Relaxed structures: F-43m SiGe(110) on Cmc21 Bi2SiO5(110)

2 cells of SiGe(110) on 1 of Bi2SiO5(110), with [001] along [001]; the film is strained by +2.9% and −4.0% in the plane and +1.0% along its normal. The learned potential PET-MAD placed the film on the substrate, for up to three pairs of terminations. DFT then relaxed up to 6 Å on each side of the interface, with the rest of the substrate held and the rest of the film rigid, and the same atoms of each slab alone.

The interface (Bi16Ge24H4O40Si32), relaxed in r2SCAN+rVV10:
116
Lattice="5.3101 0 0 0 8.0458 0 0 0 60.48" pbc="T T F"
Bi 4.846 4.346 7.927
O 3.321 5.763 8.416
O 3.7 2.759 8.518
O 3.202 0.245 9.548
O 0.659 3.653 9.533
Bi 5.043 1.538 9.72
Si 3.053 6.719 9.694
O 1.515 6.429 10.258
O 4.144 6.163 10.818
Bi 2.441 3.776 11.041
Si 0.353 6.205 11.432
O 4.101 2.148 11.53
O 1.429 2.044 11.72
O 0.705 4.795 12.111
O 0.42 7.441 12.454
Bi 2.646 0.336 12.602
Bi 5.302 2.786 13.279
O 3.047 3.943 13.349
O 4.106 1.097 14.162
O 1.451 1.062 14.26
O 3.047 6.556 14.293
Si 2.939 4.976 14.577
Bi 0.021 7.507 14.913
O 1.522 4.688 15.376
O 4.177 4.599 15.62
Bi 2.676 1.78 16.083
Si 0.284 4.311 16.419
O 4.106 0.179 16.736
O 0.392 2.731 16.703
O 1.451 0.144 16.835
O 0.392 5.344 17.647
Bi 2.676 6.473 17.778
Bi 0.021 0.957 18.36
O 3.047 2.085 18.491
O 4.106 7.285 19.303
O 3.047 4.699 19.435
O 1.451 7.25 19.401
Si 2.939 3.119 19.719
Bi 0.021 5.65 20.055
O 1.522 2.83 20.517
O 4.177 2.742 20.762
Bi 2.676 7.968 21.225
Si 0.284 2.453 21.561
O 0.392 0.874 21.845
O 4.106 6.368 21.878
O 1.451 6.332 21.976
O 0.336 3.466 22.808
Bi 2.664 4.664 22.918
Bi 0.055 7.077 23.554
O 3.127 0.174 23.79
O 4.087 5.426 24.381
O 2.998 2.827 24.51
O 1.424 5.356 24.528
Si 2.902 1.284 24.907
Bi 5.295 3.838 25.032
O 1.418 0.985 25.623
O 4.063 1.177 26.169
O 5.242 6.947 26.466
Si 0.202 0.471 26.581
Bi 3.138 6.366 26.875
O 3.935 4.44 26.988
Bi 2.46 3.083 27.711
O 0.692 0.901 28.085
O 1.391 4.835 28.422
Ge 4.06 6.761 29.539
Si 5.3 0.757 29.624
Si 0.252 4.869 29.614
Ge 4.183 2.861 29.804
Ge 1.485 0.774 31.533
Si 2.81 6.798 31.587
Si 2.772 2.821 31.698
Ge 1.449 4.825 31.67
Si 0.159 0.778 33.562
Ge 4.141 2.782 33.632
Si 0.11 4.819 33.623
Ge 4.119 6.837 33.589
Ge 1.471 0.787 35.576
Si 2.784 2.798 35.576
Ge 1.471 4.81 35.576
Si 2.784 6.821 35.576
Si 0.128 0.787 37.551
Ge 4.126 2.798 37.552
Si 0.128 4.81 37.551
Ge 4.126 6.821 37.552
Ge 1.471 0.787 39.527
Si 2.784 2.798 39.526
Ge 1.471 4.81 39.527
Si 2.784 6.821 39.526
Si 0.128 0.787 41.502
Ge 4.126 2.798 41.502
Si 0.128 4.81 41.502
Ge 4.126 6.821 41.502
Ge 1.471 0.787 43.478
Si 2.784 2.798 43.477
Ge 1.471 4.81 43.478
Si 2.784 6.821 43.477
Si 0.128 0.787 45.453
Ge 4.126 2.798 45.453
Si 0.128 4.81 45.453
Ge 4.126 6.821 45.453
Ge 1.469 0.79 47.427
Si 2.783 2.802 47.428
Ge 1.469 4.813 47.427
Si 2.783 6.825 47.428
Si 0.13 0.794 49.404
Ge 4.121 2.805 49.401
Si 0.13 4.817 49.404
Ge 4.121 6.828 49.401
Ge 1.483 0.798 51.361
Si 2.779 2.81 51.371
Ge 1.483 4.821 51.361
Si 2.779 6.832 51.371
H 3.703 2.811 52.545
H 3.703 6.833 52.545
H 0.545 0.8 52.579
H 0.545 4.823 52.579

The strained slab of F-43m SiGe(110) alone (Ge24H4Si24), relaxed in r2SCAN+rVV10:
52
Lattice="5.3101 0 0 0 8.0458 0 0 0 38.4" pbc="T T F"
Ge 3.775 2.816 7.56
Ge 3.776 6.839 7.561
Si 4.925 0.805 8.319
Si 4.926 4.827 8.318
Si 2.735 2.812 9.794
Si 2.735 6.834 9.794
Ge 1.393 0.801 9.869
Ge 1.393 4.823 9.869
Ge 4.026 2.809 11.824
Ge 4.025 6.831 11.823
Si 0.042 0.797 11.866
Si 0.042 4.82 11.866
Ge 1.394 0.793 13.83
Si 2.706 2.805 13.829
Ge 1.394 4.816 13.83
Si 2.706 6.828 13.829
Si 0.051 0.793 15.805
Ge 4.049 2.805 15.805
Si 0.051 4.816 15.805
Ge 4.049 6.828 15.805
Ge 1.394 0.793 17.78
Si 2.706 2.805 17.78
Ge 1.394 4.816 17.78
Si 2.706 6.828 17.78
Si 0.051 0.793 19.755
Ge 4.049 2.805 19.756
Si 0.051 4.816 19.755
Ge 4.049 6.828 19.756
Ge 1.394 0.793 21.731
Si 2.706 2.805 21.731
Ge 1.394 4.816 21.731
Si 2.706 6.828 21.731
Si 0.051 0.793 23.706
Ge 4.049 2.805 23.706
Si 0.051 4.816 23.706
Ge 4.049 6.828 23.706
Ge 1.391 0.797 25.68
Si 2.706 2.809 25.681
Ge 1.391 4.82 25.68
Si 2.706 6.832 25.681
Si 0.052 0.8 27.658
Ge 4.043 2.811 27.655
Si 0.052 4.823 27.658
Ge 4.043 6.834 27.655
Ge 1.406 0.805 29.614
Si 2.702 2.816 29.624
Ge 1.406 4.828 29.614
Si 2.702 6.839 29.624
H 0.468 0.807 30.832
H 3.625 2.817 30.798
H 0.468 4.83 30.832
H 3.625 6.84 30.798
